Relaxed point defects in CuIn3Se5 (Fdd2)

Each is one defect in a periodic cell, named by the atoms that it adds and removes. Nearby atoms may have rearranged, and its site needn't be the most stable one. Unless it was free, the lattice is the bulk crystal's, which may come from another functional.

One interstitial In atom (Cu12In37Se60, charge +2, atomic moments summing to 0.7 μB), relaxed in r2SCAN:
109
Lattice="0 0 -11.6696 0 12.3219 -5.8348 20.5112 0 -5.8348" pbc="T T T"
Se 18.387 12.118 -21.758
In 14.466 10.292 -20.442
Se 20.323 10.277 -19.088
Se 16.599 10.339 -18.98
Se 16.202 5.969 -18.869
Se 20.374 6.121 -18.916
Se 12.351 10.093 -18.825
Se 8.231 10.438 -18.831
In 8.197 8.128 -17.56
In 16.249 8.245 -17.528
In 4.24 12.236 -17.516
Cu 16.408 12.182 -17.459
Cu 16.411 3.944 -17.444
In 20.45 8.299 -17.396
In 20.481 3.959 -17.28
Se 10.125 4.074 -16.161
Se 10.446 8.221 -16.164
Se 10.118 12.285 -16.157
Se 14.142 8.292 -16.056
Se 6.394 12.181 -16.116
Se 14.483 3.938 -15.981
Se 18.299 4.258 -15.964
Se 6.085 8.358 -16.016
Se 14.477 12.148 -15.989
Se 18.371 8.082 -15.874
In 6.269 6.109 -14.707
Cu 14.289 1.919 -14.556
In 18.279 2.074 -14.602
In 10.338 6.141 -14.59
In 2.135 6.224 -14.587
In 14.479 6.187 -14.612
Cu 14.298 10.144 -14.551
Cu 6.282 10.36 -14.58
In 18.282 10.396 -14.602
In 10.28 2.033 -14.475
In 2.116 10.339 -14.525
In 10.28 10.252 -14.466
Se 20.344 6.163 -13.306
Se 8.1 1.84 -13.093
Se 16.213 1.847 -13.074
Se 4.26 2.137 -13.117
Se 12.426 2.244 -13.064
Se 16.599 6.228 -13.129
Se 8.111 10.052 -13.069
Se 16.226 10.094 -13.068
Se 4.296 10.417 -13.139
Se 12.43 10.459 -13.061
Se 4.249 6.007 -12.963
Se 12.375 5.982 -12.982
Se 8.26 6.311 -12.998
In 20.351 4.067 -11.768
In 12.401 0.07 -11.691
In 8.17 3.997 -11.696
In 16.202 4.101 -11.73
In 20.355 8.226 -11.676
In 12.409 8.286 -11.69
In 8.156 12.228 -11.694
In 20.457 12.281 -11.653
Cu 4.107 3.987 -11.572
Cu 16.414 8.091 -11.621
In 4.26 8.296 -11.613
In 20.462 0.017 -11.545
Se 10.439 4.102 -10.332
Se 10.123 8.175 -10.328
Se 2.177 12.055 -10.255
Se 18.302 0.227 -10.168
Se 2.194 3.882 -10.152
Se 6.075 4.21 -10.161
Se 14.131 4.177 -10.21
Se 6.394 8.111 -10.216
Se 2.067 0.21 -10.126
Se 18.371 3.931 -10.099
Se 14.483 8.043 -10.145
Se 2.086 8.353 -10.081
Se 18.311 8.445 -10.147
In 18.138 6.234 -8.868
In 6.13 1.951 -8.802
In 14.469 2.063 -8.771
In 2.162 6.053 -8.774
In 6.126 10.238 -8.769
In 10.301 10.248 -8.757
In 10.297 2.03 -8.746
Cu 14.295 6.031 -8.704
Cu 6.236 6.219 -8.747
In 10.281 6.135 -8.643
Se 0.1 1.996 -7.469
Se 0.114 10.268 -7.47
Se 3.961 1.917 -7.39
Se 20.341 2.035 -7.42
Se 3.943 10.181 -7.376
Se 16.601 2.121 -7.311
Se 8.101 5.955 -7.255
Se 4.275 6.292 -7.279
Se 12.353 1.874 -7.152
Se 8.213 2.2 -7.172
Se 12.418 6.35 -7.223
In 4.369 4.017 -5.986
In 16.246 0.019 -5.865
Cu 4.098 0.076 -5.855
In 12.41 4.172 -5.857
Cu 4.281 8.314 -5.934
Se 2.199 8.333 -4.593
Se 10.43 0.001 -4.499
Se 2.075 3.983 -4.459
Se 6.033 0.122 -4.367
Se 14.138 0.07 -4.393
Se 6.38 3.941 -4.398
In 2.132 1.776 -2.871
Cu 6.228 2.072 -2.903

Se in place of one Cu atom (Cu11In36Se61, charge +1), relaxed in r2SCAN:
108
Lattice="0 0 -11.6696 0 12.3219 -5.8348 20.5112 0 -5.8348" pbc="T T T"
Se 18.418 12.149 -21.773
In 14.466 10.293 -20.462
Se 20.345 10.216 -19.141
Se 16.589 10.35 -18.995
Se 16.274 5.998 -18.941
Se 8.167 10.4 -18.859
Se 12.333 10.11 -18.846
In 16.279 8.237 -17.55
Cu 16.454 3.991 -17.504
In 8.125 8.104 -17.533
In 20.487 8.18 -17.504
Cu 16.427 12.2 -17.475
In 4.202 12.259 -17.537
In 20.385 12.275 -17.514
In 20.502 4.101 -17.373
Se 10.121 4.085 -16.175
Se 10.406 8.235 -16.184
Se 10.115 12.305 -16.172
Se 14.162 8.293 -16.076
Se 6.324 12.172 -16.074
Se 14.515 3.936 -16.014
Se 18.326 4.297 -16.006
Se 6.01 8.335 -16.049
Se 14.49 12.154 -16.001
Se 18.41 8.045 -15.935
In 2.141 10.083 -14.665
Cu 14.329 1.932 -14.565
In 18.326 2.121 -14.642
In 6.062 6.131 -14.612
In 10.285 6.163 -14.604
In 14.478 6.182 -14.63
Cu 14.302 10.145 -14.559
Cu 6.14 10.284 -14.583
In 18.326 10.333 -14.629
In 10.292 2.072 -14.461
In 10.251 10.262 -14.482
Cu 6.297 2.29 -14.431
Se 0.143 6.119 -13.254
Se 20.35 6.141 -13.308
Se 3.909 5.99 -13.202
Se 16.597 6.239 -13.158
Se 4.196 10.29 -13.159
Se 16.266 1.884 -13.089
Se 4.262 2.184 -13.082
Se 12.456 2.251 -13.075
Se 8.056 10.074 -13.117
Se 16.249 10.098 -13.096
Se 12.414 10.463 -13.087
Se 8.157 1.907 -13.004
Se 12.345 6.001 -13.016
Se 8.201 6.359 -13.029
In 4.174 8.109 -11.77
In 12.41 0.079 -11.698
In 8.172 4.102 -11.67
In 16.283 4.132 -11.708
In 20.468 4.09 -11.697
Cu 4.081 4.178 -11.656
Cu 16.431 8.095 -11.65
In 12.408 8.295 -11.701
In 8.18 12.226 -11.741
In 20.493 12.296 -11.677
In 20.477 8.182 -11.621
Se 10.449 4.147 -10.321
Se 6.327 8.094 -10.314
Se 10.118 8.196 -10.339
Se 18.323 0.193 -10.171
Se 2.194 3.909 -10.182
Se 14.165 4.19 -10.237
Se 6.032 4.27 -10.191
Se 14.492 8.048 -10.173
Se 18.336 8.394 -10.197
Se 2.066 0.089 -10.107
Se 18.421 3.937 -10.1
Se 2.075 8.349 -10.125
Se 2.03 12.138 -10.113
In 6.113 2.006 -8.873
In 10.273 2.06 -8.765
In 14.473 2.08 -8.79
In 2.15 6.075 -8.785
In 18.366 6.235 -8.79
Cu 6.213 6.266 -8.765
In 6.037 10.11 -8.763
In 10.264 10.261 -8.756
Cu 14.317 6.042 -8.723
In 10.292 6.179 -8.626
Se 3.827 2.258 -7.537
Se 0.121 10.249 -7.46
Se 0.129 2.016 -7.45
Se 20.347 2.07 -7.397
Se 3.882 10.18 -7.36
Se 16.604 2.124 -7.332
Se 8.094 5.964 -7.287
Se 4.262 6.374 -7.296
Se 12.334 1.895 -7.178
Se 8.164 2.216 -7.189
Se 12.448 6.362 -7.227
In 16.279 0.019 -5.878
In 12.422 4.183 -5.859
In 4.213 4.21 -5.818
Cu 4.04 8.336 -5.835
Se 4.08 0.802 -5.425
Se 10.417 0.026 -4.491
Se 14.161 0.082 -4.408
Se 6.365 4.021 -4.412
Se 2.137 7.952 -4.417
Se 2.037 4.277 -4.277
Se 6.287 0.21 -4.091
In 2.134 2.05 -2.885

Se in place of one In atom (Cu12In35Se61, charge +1), loosely relaxed in r2SCAN:
108
Lattice="0 0 -11.6696 0 12.3219 -5.8348 20.5112 0 -5.8348" pbc="T T T"
In 20.447 12.299 -23.296
Se 18.346 12.153 -21.758
In 14.485 10.297 -20.455
Se 20.318 10.264 -19.038
Se 16.598 10.354 -18.979
Se 16.273 6.004 -18.924
Se 8.213 10.423 -18.859
Se 12.343 10.111 -18.845
In 8.137 8.113 -17.555
Cu 16.458 3.997 -17.486
In 16.291 8.242 -17.532
In 20.479 8.201 -17.467
Cu 16.442 12.214 -17.472
Se 4.242 12.273 -17.525
In 20.508 4.1 -17.392
In 20.497 12.315 -17.371
Se 10.121 4.088 -16.19
Se 10.405 8.23 -16.187
Se 6.326 12.189 -16.213
Se 10.107 12.312 -16.187
Se 14.16 8.292 -16.073
Se 14.511 3.943 -16.011
Se 18.346 4.286 -16.002
Se 2.152 8.062 -16.02
Se 6.038 8.322 -16.031
Se 14.489 12.157 -16.007
Se 18.41 8.05 -15.893
Cu 6.128 10.384 -14.67
Cu 14.326 1.939 -14.557
In 18.354 2.117 -14.613
In 6.071 6.101 -14.616
In 10.283 6.155 -14.604
In 14.487 6.185 -14.624
Cu 14.304 10.148 -14.559
In 2.053 10.222 -14.614
In 18.343 10.356 -14.603
In 10.288 2.058 -14.496
In 10.262 10.271 -14.5
Se 20.37 6.163 -13.253
Se 0.148 6.148 -13.236
Se 3.913 6.062 -13.194
Se 16.606 6.248 -13.152
Se 8.019 10.155 -13.199
Se 8.107 1.883 -13.114
Se 16.267 1.895 -13.085
Se 4.335 2.233 -13.111
Se 12.433 2.258 -13.087
Se 16.246 10.11 -13.09
Se 4.203 10.415 -13.135
Se 12.407 10.464 -13.09
Se 12.343 6.003 -13.019
Se 8.194 6.338 -13.028
In 12.414 0.086 -11.709
In 8.16 4.046 -11.717
In 16.3 4.138 -11.703
In 20.496 4.091 -11.659
Cu 4.078 4.197 -11.709
In 4.187 8.184 -11.724
In 12.417 8.294 -11.704
In 8.116 12.265 -11.719
Cu 16.441 8.105 -11.646
In 20.485 8.214 -11.575
Se 10.427 4.132 -10.351
Se 10.112 8.202 -10.357
Se 6.316 8.117 -10.251
Se 18.329 0.2 -10.156
Se 2.196 3.944 -10.194
Se 14.173 4.198 -10.241
Se 6.037 4.26 -10.215
Se 14.497 8.053 -10.172
Se 18.333 8.406 -10.172
Se 2.197 12.145 -10.177
Se 18.428 3.954 -10.079
Se 2.086 8.391 -10.088
Se 1.832 0.23 -9.904
In 6.031 2.034 -8.828
In 10.287 2.058 -8.773
In 14.48 2.085 -8.798
In 2.13 6.095 -8.784
Cu 6.206 6.24 -8.756
In 18.367 6.247 -8.771
In 6.141 10.25 -8.828
In 10.297 10.263 -8.773
Cu 14.327 6.046 -8.721
In 10.282 6.169 -8.654
Se 0.137 2.028 -7.402
Se 3.921 1.96 -7.356
Se 20.383 2.055 -7.403
Se 0.134 10.26 -7.414
Se 16.596 2.137 -7.325
Se 8.094 5.963 -7.286
Se 4.249 6.327 -7.284
Se 12.435 6.362 -7.252
Se 12.34 1.9 -7.183
Se 8.159 2.212 -7.244
Se 4.061 10.219 -7.203
In 16.245 0.037 -5.875
Cu 4.047 0.095 -5.858
In 4.204 4.075 -5.877
In 12.427 4.192 -5.867
Cu 4.062 8.269 -5.817
Se 10.389 0.017 -4.526
Se 14.132 0.083 -4.394
Se 6.007 0.155 -4.372
Se 6.349 4.013 -4.44
Se 2.092 4.257 -4.26
In 2.146 1.968 -2.922
Cu 6.217 2.158 -2.925

Cu in place of one Se atom (Cu13In36Se59, charge +1), loosely relaxed in r2SCAN:
108
Lattice="0 0 -11.6696 0 12.3219 -5.8348 20.5112 0 -5.8348" pbc="T T T"
Se 18.404 12.136 -21.755
In 14.472 10.293 -20.449
Se 20.373 10.241 -19.046
Se 16.598 10.356 -18.984
Se 16.289 6 -18.926
Se 12.314 10.126 -18.867
Se 8.151 10.487 -18.907
In 8.115 8.199 -17.575
In 4.216 12.32 -17.566
Cu 16.473 3.988 -17.495
In 16.313 8.239 -17.536
Cu 16.434 12.189 -17.448
In 20.501 12.294 -17.388
Se 10.134 4.11 -16.198
Se 10.397 8.274 -16.211
Se 14.182 8.294 -16.077
Se 5.982 8.381 -16.096
Se 6.307 12.227 -16.074
Se 14.525 3.939 -16.009
Se 18.361 4.269 -16.011
Se 2.196 8.147 -16.042
Se 14.479 12.152 -15.997
Se 18.441 8.067 -15.922
In 6.07 6.157 -14.687
Cu 14.303 1.941 -14.553
In 18.235 2.123 -14.647
In 10.286 6.193 -14.636
In 14.494 6.188 -14.621
In 2.121 10.273 -14.586
Cu 6.171 10.33 -14.589
In 18.355 10.352 -14.621
In 10.262 2.072 -14.504
Cu 14.335 10.135 -14.548
In 10.269 10.29 -14.488
Se 20.401 6.144 -13.293
Se 3.909 6.118 -13.247
Se 8.073 1.909 -13.13
Se 4.25 2.212 -13.148
Se 12.41 2.261 -13.087
Se 0.191 5.987 -13.052
Se 16.616 6.236 -13.148
Se 8.186 6.367 -13.074
Se 8.074 10.096 -13.128
Se 16.284 10.074 -13.076
Se 4.227 10.442 -13.092
Se 12.433 10.469 -13.092
Se 16.226 1.877 -13.049
Se 12.34 6.019 -13.035
Cu 4.613 4.268 -12.016
In 8.146 4.08 -11.751
In 12.403 0.088 -11.706
In 16.291 4.144 -11.683
In 20.447 4.161 -11.653
In 4.175 8.177 -11.681
In 12.427 8.302 -11.701
In 8.097 12.266 -11.744
In 0.048 8.14 -11.623
Cu 16.49 8.073 -11.61
In 0.298 4.005 -11.106
Se 10.106 0.001 -10.352
Se 10.4 4.16 -10.354
Se 10.124 8.211 -10.356
Se 6.338 8.177 -10.276
Se 18.342 0.215 -10.163
Se 14.163 4.197 -10.231
Se 6.059 4.341 -10.174
Se 14.515 8.055 -10.172
Se 2.175 12.208 -10.205
Se 2.041 0.318 -10.12
Se 18.42 3.895 -10.061
Se 18.403 8.306 -10.139
Se 2.1 8.02 -10.034
Cu 1.954 2.707 -9.001
In 2.112 5.481 -8.957
In 6.052 2.06 -8.866
In 10.247 2.081 -8.784
In 14.467 2.079 -8.791
In 6.014 10.297 -8.842
In 10.251 10.295 -8.791
Cu 14.338 6.052 -8.721
In 18.462 6.159 -8.68
Cu 6.148 6.369 -8.707
In 10.264 6.192 -8.642
Se 0.075 2.078 -7.451
Se 3.83 2.101 -7.442
Se 4.125 6.302 -7.373
Se 3.875 10.244 -7.383
Se 0.146 10.274 -7.429
Se 16.596 2.114 -7.324
Se 20.426 2.21 -7.263
Se 8.063 6.03 -7.287
Se 12.439 6.366 -7.255
Se 12.316 1.909 -7.196
Se 8.138 2.25 -7.222
In 16.265 0.004 -5.876
In 20.434 0.022 -5.87
Cu 3.999 0.154 -5.912
In 4.183 4.189 -5.859
In 12.438 4.195 -5.875
Cu 4.039 8.338 -5.929
In 0.02 8.186 -5.771
Se 10.376 0.045 -4.542
Se 6.335 4.031 -4.466
Se 14.156 0.084 -4.394
Se 5.971 0.215 -4.432
Se 2.045 4.311 -4.272
Cu 6.208 2.17 -2.959
In 2.091 2.035 -2.937

Cu in place of one Se atom (Cu13In36Se59, charge -1), loosely relaxed in r2SCAN:
108
Lattice="0 0 -11.6696 0 12.3219 -5.8348 20.5112 0 -5.8348" pbc="T T T"
Se 18.435 12.195 -21.77
In 14.494 10.28 -20.443
Se 20.329 10.397 -19.081
Se 16.403 5.992 -19.032
Se 16.605 10.345 -18.989
Se 12.328 10.097 -18.842
Se 8.14 10.403 -18.83
In 20.419 4.581 -17.983
In 16.45 8.167 -17.57
In 20.502 0.041 -17.509
Cu 16.45 4.061 -17.532
In 8.055 8.114 -17.501
Cu 16.492 12.226 -17.51
In 4.207 12.295 -17.493
Se 10.118 4.083 -16.158
Se 18.409 4.394 -16.191
Se 10.348 8.217 -16.156
Se 10.126 12.301 -16.165
Se 18.633 8.058 -16.085
Se 14.276 8.277 -16.13
Se 14.525 3.928 -16.027
Se 5.951 8.365 -15.973
Se 14.536 12.145 -16.026
Se 6.339 12.253 -16.037
Se 2.032 7.992 -15.825
In 18.439 2.257 -14.764
In 14.491 6.179 -14.655
In 18.423 10.258 -14.702
Cu 14.381 1.907 -14.59
In 5.911 6.128 -14.587
In 10.208 6.151 -14.563
Cu 14.422 10.106 -14.576
Cu 6.185 10.367 -14.55
In 2.062 10.283 -14.532
In 10.271 10.27 -14.46
In 10.267 2.055 -14.447
Cu 1.268 6.503 -13.841
Se 16.36 1.898 -13.18
Se 16.6 6.225 -13.173
Se 20.346 6.211 -13.241
Se 8.064 1.882 -13.097
Se 4.204 2.201 -13.072
Se 12.472 2.211 -13.113
Se 3.748 6.101 -13.074
Se 16.359 10.033 -13.084
Se 8.086 10.087 -13.085
Se 4.229 10.413 -13.083
Se 12.482 10.429 -13.139
Se 12.323 6.014 -13.037
Se 8.089 6.307 -13.007
In 0.321 8.032 -11.959
In 12.43 0.064 -11.688
In 8.039 4.025 -11.666
In 16.31 4.106 -11.733
In 20.458 4.104 -11.716
In 12.437 8.294 -11.698
In 8.071 12.231 -11.653
In 16.322 12.302 -11.73
In 20.47 0.063 -11.582
Cu 3.947 4.166 -11.592
Cu 16.513 8.032 -11.588
In 4.121 8.242 -11.576
In 20.401 8.207 -11.508
Se 1.887 4.102 -10.401
Se 10.337 4.119 -10.323
Se 14.173 4.16 -10.269
Se 10.135 8.192 -10.33
Se 18.416 3.815 -10.174
Se 5.925 4.258 -10.162
Se 14.518 8.042 -10.175
Se 6.324 8.11 -10.225
Se 2.149 12.174 -10.199
Se 2.08 0.196 -10.089
Se 18.33 0.181 -10.137
Se 18.354 8.138 -10
Se 2.109 8.548 -9.933
In 2.074 6.162 -8.853
In 14.479 2.062 -8.799
Cu 14.402 6.016 -8.755
In 5.993 2.029 -8.743
In 10.225 2.047 -8.732
Cu 6.131 6.247 -8.708
In 5.979 10.191 -8.735
In 10.241 10.254 -8.728
In 18.849 5.941 -8.555
In 10.276 6.166 -8.618
Se 0.183 2.076 -7.479
Se 20.355 2.064 -7.441
Se 3.857 1.983 -7.302
Se 16.569 2.127 -7.305
Se 8.064 5.98 -7.269
Se 12.482 6.319 -7.28
Se 0.138 10.227 -7.345
Se 12.319 1.894 -7.189
Se 4.156 6.29 -7.249
Se 3.881 10.148 -7.213
Se 8.141 2.205 -7.148
In 12.425 4.177 -5.851
Cu 4.045 0.095 -5.829
In 4.127 4.087 -5.825
Cu 3.991 8.216 -5.747
Se 10.366 0.007 -4.477
Se 14.183 0.043 -4.428
Se 6.257 4.025 -4.366
Se 5.967 0.122 -4.302
Se 1.987 4.312 -4.196
In 2.091 1.964 -2.916
Cu 6.142 2.128 -2.881

Cu in place of one Se atom (Cu13In36Se59, charge -3), relaxed in r2SCAN:
108
Lattice="0 0 -11.6696 0 12.3219 -5.8348 20.5112 0 -5.8348" pbc="T T T"
Se 18.41 12.157 -21.744
In 14.513 10.289 -20.462
Se 16.486 6.025 -19.057
Se 20.337 10.406 -19.095
Se 16.588 10.35 -18.967
Se 12.333 10.122 -18.864
Se 8.135 10.389 -18.849
In 16.416 8.156 -17.567
Cu 16.551 4.11 -17.526
In 8.035 8.101 -17.499
Cu 16.488 12.244 -17.5
In 4.19 12.303 -17.521
Se 10.146 4.097 -16.188
Se 18.515 4.306 -16.156
Se 10.349 8.221 -16.181
Se 10.129 12.314 -16.184
Se 14.572 3.945 -16.057
Se 18.568 8.058 -16.064
Se 14.224 8.281 -16.146
Se 2.089 8.073 -15.962
Se 5.963 8.363 -15.966
Se 14.518 12.168 -16.033
Se 6.31 12.259 -16.034
In 18.435 2.213 -14.723
In 14.498 6.189 -14.669
In 18.4 10.271 -14.721
Cu 14.378 1.931 -14.609
In 10.216 6.158 -14.566
Cu 14.376 10.125 -14.608
In 2.064 10.249 -14.551
Cu 6.139 10.361 -14.555
In 10.257 2.066 -14.478
In 5.807 6.127 -14.495
In 10.249 10.267 -14.488
Cu 0.965 5.995 -13.643
Se 16.33 1.905 -13.165
Se 16.594 6.242 -13.19
Se 20.38 6.191 -13.231
Se 12.45 10.434 -13.152
Se 8.065 1.892 -13.117
Se 4.192 2.223 -13.077
Se 12.46 2.235 -13.142
Se 3.539 6.064 -13.071
Se 8.068 10.104 -13.107
Se 16.306 10.098 -13.141
Se 4.207 10.386 -13.06
Se 12.346 6.019 -13.049
Se 8.107 6.308 -13.025
In 0.19 7.907 -12.057
In 0.299 4.338 -11.84
In 12.433 0.09 -11.712
In 8.084 4.042 -11.684
In 16.336 4.126 -11.727
In 20.412 4.114 -11.662
Cu 16.459 8.09 -11.681
In 12.432 8.296 -11.706
In 20.484 12.243 -11.668
In 8.075 12.253 -11.685
In 20.476 0.039 -11.579
Cu 3.928 4.191 -11.575
In 4.044 8.181 -11.589
In 20.409 8.228 -11.55
Se 10.383 4.123 -10.335
Se 14.174 4.18 -10.281
Se 6.285 8.1 -10.263
Se 10.127 8.192 -10.34
Se 5.972 4.275 -10.193
Se 14.517 8.049 -10.192
Se 18.284 8.38 -10.178
Se 2.147 12.177 -10.177
Se 2.07 0.17 -10.101
Se 18.334 0.205 -10.139
Se 18.372 3.946 -10.117
Se 2.188 3.841 -9.962
Se 2.031 8.448 -9.964
In 5.966 2.058 -8.759
In 14.502 2.091 -8.807
Cu 14.476 6.02 -8.75
In 2.143 6.109 -8.793
In 5.988 10.197 -8.784
In 10.243 2.055 -8.745
Cu 6.137 6.249 -8.719
In 10.234 10.256 -8.739
In 10.293 6.166 -8.624
In 18.983 6.253 -8.63
Se 20.334 1.97 -7.353
Se 0.16 2.075 -7.418
Se 0.145 10.2 -7.44
Se 16.577 2.161 -7.299
Se 8.079 5.975 -7.285
Se 12.516 6.32 -7.313
Se 3.886 10.182 -7.288
Se 12.337 1.902 -7.198
Se 3.892 1.971 -7.239
Se 8.15 2.218 -7.182
Se 4.216 6.318 -7.2
In 16.34 0.006 -5.898
In 12.462 4.191 -5.864
Cu 4.049 0.07 -5.801
In 4.079 4.11 -5.77
Cu 4.014 8.309 -5.774
Se 10.368 0.011 -4.496
Se 14.185 0.053 -4.441
Se 6.254 4.074 -4.362
Se 5.996 0.142 -4.312
Se 1.924 4.337 -4.115
In 2.033 1.962 -2.876
Cu 6.133 2.168 -2.896

Cu in place of one Se atom (Cu13In36Se59, charge -2, atomic moments summing to 0.7 μB), loosely relaxed in r2SCAN:
108
Lattice="0 0 -11.6696 0 12.3219 -5.8348 20.5112 0 -5.8348" pbc="T T T"
Se 18.416 12.168 -21.755
In 14.502 10.286 -20.456
Se 20.329 10.417 -19.102
Se 16.472 6.008 -19.039
Se 16.593 10.35 -18.98
Se 12.33 10.111 -18.853
Se 8.134 10.4 -18.843
In 16.442 8.166 -17.567
Cu 16.501 4.081 -17.528
In 8.043 8.115 -17.496
Cu 16.488 12.237 -17.507
In 4.198 12.3 -17.509
Se 10.135 4.092 -16.175
Se 18.469 4.335 -16.177
Se 10.349 8.226 -16.165
Se 10.128 12.31 -16.172
Se 18.605 8.063 -16.078
Se 14.255 8.283 -16.139
Se 14.548 3.938 -16.034
Se 5.943 8.366 -15.976
Se 14.527 12.162 -16.03
Se 6.321 12.255 -16.033
Se 2.056 8.016 -15.883
In 18.441 2.224 -14.738
In 14.496 6.19 -14.66
In 18.416 10.265 -14.712
Cu 14.38 1.923 -14.593
In 5.854 6.131 -14.553
In 10.206 6.159 -14.568
Cu 14.396 10.122 -14.596
In 10.264 2.064 -14.462
In 2.064 10.254 -14.545
In 10.262 10.274 -14.466
Cu 6.152 10.361 -14.55
Cu 1.024 6.148 -13.716
Se 16.347 1.904 -13.168
Se 16.599 6.239 -13.182
Se 20.36 6.193 -13.237
Se 8.066 1.89 -13.108
Se 4.198 2.213 -13.077
Se 12.464 2.226 -13.121
Se 3.653 6.087 -13.073
Se 8.073 10.097 -13.098
Se 16.333 10.077 -13.118
Se 4.213 10.4 -13.068
Se 12.469 10.431 -13.14
Se 12.328 6.021 -13.047
Se 8.088 6.311 -13.019
In 0.118 4.397 -11.982
In 0.257 7.983 -12.029
In 12.43 0.078 -11.699
In 8.064 4.036 -11.674
In 16.331 4.122 -11.729
In 20.434 4.108 -11.683
In 12.438 8.293 -11.696
In 8.077 12.243 -11.67
In 20.493 12.278 -11.664
In 20.476 0.051 -11.581
Cu 3.952 4.175 -11.588
Cu 16.491 8.079 -11.644
In 4.076 8.214 -11.577
In 20.413 8.208 -11.528
Se 10.364 4.127 -10.328
Se 14.18 4.179 -10.275
Se 10.132 8.193 -10.334
Se 2.06 3.944 -10.152
Se 5.953 4.268 -10.178
Se 14.525 8.046 -10.184
Se 6.303 8.106 -10.247
Se 2.155 12.177 -10.196
Se 2.077 0.174 -10.094
Se 18.333 0.192 -10.143
Se 18.393 3.882 -10.138
Se 18.316 8.293 -10.104
Se 2.066 8.494 -9.947
In 5.984 2.045 -8.752
In 14.49 2.083 -8.807
In 2.106 6.131 -8.821
In 5.979 10.198 -8.766
In 10.235 2.056 -8.739
Cu 14.464 6.017 -8.746
Cu 6.134 6.25 -8.713
In 10.238 10.257 -8.732
In 18.935 6.119 -8.609
In 10.29 6.17 -8.616
Se 20.332 1.976 -7.407
Se 0.175 2.077 -7.444
Se 0.147 10.201 -7.395
Se 3.869 1.991 -7.285
Se 16.571 2.147 -7.305
Se 8.073 5.986 -7.277
Se 12.511 6.321 -7.3
Se 3.882 10.167 -7.253
Se 12.328 1.905 -7.195
Se 8.146 2.216 -7.163
Se 4.185 6.31 -7.225
In 16.328 0 -5.896
In 12.45 4.189 -5.857
Cu 4.047 0.097 -5.829
In 4.096 4.106 -5.8
Cu 3.966 8.269 -5.756
Se 10.37 0.011 -4.484
Se 14.183 0.055 -4.431
Se 6.249 4.049 -4.364
Se 5.98 0.135 -4.316
Se 1.952 4.326 -4.144
In 2.06 1.958 -2.894
Cu 6.138 2.145 -2.889

Cu in place of one In atom (Cu13In35Se60, charge -2), relaxed in r2SCAN:
108
Lattice="0 0 -11.6696 0 12.3219 -5.8348 20.5112 0 -5.8348" pbc="T T T"
Se 18.602 12.171 -21.878
In 14.499 10.318 -20.476
Se 20.381 10.286 -19.086
Se 16.606 10.357 -19
Se 16.29 6.013 -18.93
Se 12.347 10.124 -18.863
Se 8.176 10.424 -18.861
Cu 16.486 4.004 -17.478
In 20.489 3.979 -17.451
In 8.093 8.137 -17.531
In 16.337 8.252 -17.533
Cu 16.465 12.217 -17.499
In 4.07 12.298 -17.468
Se 10.125 4.089 -16.175
Se 10.39 8.23 -16.175
Se 10.125 12.302 -16.179
Se 14.186 8.296 -16.086
Se 6.309 12.235 -16.12
Se 14.513 3.949 -16.02
Se 18.365 4.289 -15.987
Se 2.149 8.048 -15.996
Se 5.997 8.368 -16.022
Se 14.51 12.165 -16.019
Se 18.445 8.08 -15.925
In 18.381 2.038 -14.709
In 2.129 10.291 -14.706
Cu 14.357 1.925 -14.586
In 6.017 6.124 -14.634
In 10.253 6.159 -14.588
In 14.492 6.19 -14.63
Cu 14.359 10.156 -14.574
Cu 6.152 10.378 -14.596
In 10.26 2.052 -14.47
In 10.257 10.267 -14.471
In 18.477 10.366 -14.53
Se 0.134 6.117 -13.234
Se 3.914 6.072 -13.154
Se 20.371 6.201 -13.231
Se 8.068 1.879 -13.119
Se 16.295 1.897 -13.112
Se 4.222 2.179 -13.102
Se 12.449 2.239 -13.117
Se 16.59 6.255 -13.143
Se 8.061 10.094 -13.127
Se 16.292 10.135 -13.101
Se 4.217 10.423 -13.108
Se 12.445 10.455 -13.114
Se 12.338 6.017 -13.026
Se 8.168 6.315 -13.026
In 12.424 0.089 -11.7
In 8.09 4.025 -11.696
In 16.33 4.12 -11.713
Cu 4.044 4.182 -11.675
Cu 16.466 8.136 -11.655
In 0.001 8.21 -11.686
In 4.181 8.199 -11.713
In 12.425 8.305 -11.698
In 8.094 12.237 -11.698
In 20.508 0.001 -11.557
Se 10.389 4.121 -10.341
Se 6.321 8.132 -10.25
Se 10.127 8.198 -10.343
Se 1.917 0.162 -10.203
Se 18.336 0.169 -10.173
Se 2.163 3.935 -10.19
Se 14.189 4.177 -10.249
Se 6 4.256 -10.184
Se 14.506 8.058 -10.176
Se 18.35 8.403 -10.178
Se 2.173 12.166 -10.181
Se 18.44 3.946 -10.094
Se 2.071 8.385 -10.092
In 6.011 1.996 -8.81
In 10.248 2.05 -8.754
In 14.505 2.078 -8.774
In 2.115 6.081 -8.789
In 18.393 6.247 -8.794
In 6.008 10.233 -8.78
In 10.26 10.267 -8.752
Cu 14.353 6.04 -8.741
Cu 6.153 6.255 -8.747
In 10.258 6.159 -8.642
Se 0.127 2.034 -7.418
Se 20.355 1.921 -7.329
Se 3.901 1.964 -7.339
Se 16.605 2.138 -7.308
Se 8.068 5.991 -7.286
Se 4.219 6.307 -7.254
Se 12.442 6.342 -7.277
Se 3.906 10.189 -7.318
Se 0.156 10.402 -7.328
Se 12.331 1.905 -7.19
Se 8.16 2.204 -7.196
In 4.174 4.062 -5.862
In 12.422 4.189 -5.863
Cu 0.004 12.311 -5.854
In 16.449 0.019 -5.802
Cu 4.045 0.102 -5.835
In 0.005 4.108 -5.85
In 0.017 8.342 -5.781
Cu 4.023 8.317 -5.82
Se 10.392 0.016 -4.505
Se 6.004 0.149 -4.352
Se 14.211 0.081 -4.448
Se 6.327 4.018 -4.42
Se 2.068 4.251 -4.254
In 2.033 1.962 -2.857
Cu 6.157 2.144 -2.914
